Relaxed structures from a DFT study of interstitial H in amorphous InGaZnO4 (cooled at 270 K/ps)

They can include metastable forms and reference structures, such as a clean host or a free molecule. Learned potentials proposed many of the starting structures, and made any amorphous part.

A periodic cell (24 Ga, 24 In, 96 O and 24 Zn atoms), relaxed in r2SCAN:
168
Lattice="13.0541 0 0 0 13.0541 0 0 0 13.0541" pbc="T T T"
O 11.169 4.303 0.23
O 9.773 1.963 0.299
O 4.29 11.815 0.283
In 4.695 6.881 0.431
O 9.976 11.768 0.465
O 7.181 10.298 0.651
O 9.615 8.206 0.776
Zn 3.724 3.483 1.022
Zn 6.677 4.613 0.957
O 0.001 2.41 1.051
O 2.176 10.038 1.134
O 0.26 12.15 1.105
In 2.489 12.677 1.087
Ga 11.223 2.716 1.244
O 4.723 9.206 1.223
Zn 9.43 0.33 1.378
O 8.738 4.864 1.363
In 9.101 10.134 1.406
Ga 0.408 10.175 1.592
Zn 6.63 1.697 1.736
O 6.267 6.347 1.715
O 3.053 1.605 1.775
Zn 12.323 6.987 1.799
Zn 9.367 6.652 1.944
O 3.041 7.008 1.933
In 5.554 11.048 1.939
O 5.638 3.319 2.005
O 0.429 5.23 2.019
Ga 3.152 8.844 2.176
O 5.735 0.096 2.491
O 12.956 8.632 2.481
O 11.018 0.561 2.617
O 8.271 1.201 2.685
In 1.415 2.537 2.651
O 2.87 4.195 2.743
Ga 12.558 12.731 2.731
Ga 2.021 5.83 2.861
O 10.959 3.271 3
O 3.173 12.069 2.954
Zn 9.123 4.2 3.116
O 11.002 6.361 3.097
O 10.051 10.081 3.222
Zn 4.088 0.702 3.435
O 0.073 11.071 3.415
Ga 6.631 6.437 3.484
Zn 4.664 3.848 3.629
O 6.86 10.915 3.614
O 0.707 0.679 3.745
O 8.427 6.101 3.724
In 12.354 4.784 3.816
O 3.375 9.004 3.935
In 9.908 1.534 4.174
O 6.304 8.073 4.222
In 11.948 9.332 4.151
Zn 1.766 12.042 4.216
In 7.026 13.048 4.197
O 5.208 5.589 4.366
O 1.034 6.293 4.372
O 0.726 3.296 4.534
O 4.003 2.27 4.63
O 9.025 12.669 4.717
O 9.052 3.36 4.827
Ga 9.455 10.906 4.752
Ga 6.687 9.69 4.987
In 4.468 7.56 5.149
In 9.971 6.449 5.151
Zn 12.957 1.676 5.344
O 5.113 12.842 5.34
O 6.87 1.844 5.445
Zn 2.376 9.688 5.409
O 10.854 8.267 5.54
O 11.461 5.063 5.652
O 0.468 9.059 5.659
O 11.134 10.935 5.669
O 8.302 9.961 5.835
Ga 1.225 7.295 5.9
O 11.178 1.412 5.961
In 2.513 3.097 5.969
O 2.403 11.501 5.971
O 5.212 9.712 6.087
Ga 5.263 1.418 6.246
Ga 7.85 3.223 6.187
O 3.147 5.068 6.259
Zn 5.01 4.922 6.417
O 2.855 8.029 6.363
Zn 4.453 11.528 6.586
Zn 10.849 12.565 6.591
O 1.28 1.416 6.681
O 6.813 4.586 6.734
O 8.959 6.921 6.903
Zn 9.507 8.778 6.877
Zn 12.467 10.17 6.91
O 5.337 6.899 7.076
Zn 1.438 12.587 7.218
O 4.242 2.596 7.26
In 12.53 4.697 7.337
O 9.305 0.294 7.385
O 0.752 6.451 7.468
Ga 10.316 1.848 7.792
O 8.869 3.059 7.796
O 1.315 3.706 7.846
In 7.244 6.407 7.829
O 12.601 12.113 7.767
O 5.985 0.619 7.917
In 4.905 8.752 8.027
Zn 2.472 5.38 8.054
Zn 7.713 12.976 8.238
O 2.792 0.243 8.445
O 11.628 3.087 8.353
O 4.458 10.814 8.427
Ga 1.558 1.974 8.582
O 12.725 9.255 8.632
O 9.742 9.672 8.644
O 6.919 8.417 8.758
In 4.625 1.625 9.121
O 11.785 5.678 9.116
Zn 12.913 7.175 9.103
O 3.22 8.325 9.151
Ga 8.051 9.679 9.44
O 7.311 11.383 9.366
O 10.662 0.904 9.462
Ga 8.445 3.656 9.499
O 7.503 5.214 9.545
In 1.656 9.538 9.491
Ga 12.147 12.895 9.473
Ga 11.233 9.768 9.695
O 0.577 0.879 9.818
O 3.026 5.457 9.85
Ga 5.502 11.372 9.809
O 2.759 2.314 10.019
Ga 11.617 4.081 9.966
O 8.056 2.006 10.38
In 2.535 12.84 10.431
O 11.775 11.344 10.461
O 4.755 12.925 10.546
O 5.304 2.948 10.603
O 0.862 7.918 10.631
O 9.954 3.743 10.737
Zn 2.922 7.12 10.659
O 2.256 10.831 10.942
O 11.137 8.488 11.04
O 12.929 3.668 11.136
In 3.503 3.967 11.173
In 10.041 1.605 11.316
Zn 7.254 6.036 11.283
O 8.385 9.207 11.253
O 5.451 10.171 11.261
Ga 6.775 2.596 11.604
O 9.188 6.241 11.788
O 11.895 0.711 11.92
In 0.653 1.905 11.992
Ga 9.609 7.968 11.983
Ga 12.755 8.286 12.024
O 6.3 7.45 12.143
O 7.533 4.164 12.249
Ga 6.745 9.233 12.223
O 2.064 0.44 12.299
O 3.316 7.916 12.279
Zn 5.293 0.04 12.398
In 3.608 9.957 12.416
Ga 9.445 4.606 12.649
In 11.847 11.806 12.565
O 2.043 3.621 12.715
O 4.575 4.828 12.847
O 6.543 1.308 12.87
In 0.197 4.741 12.972
O 12.658 6.769 12.972
O 12.598 9.856 12.979
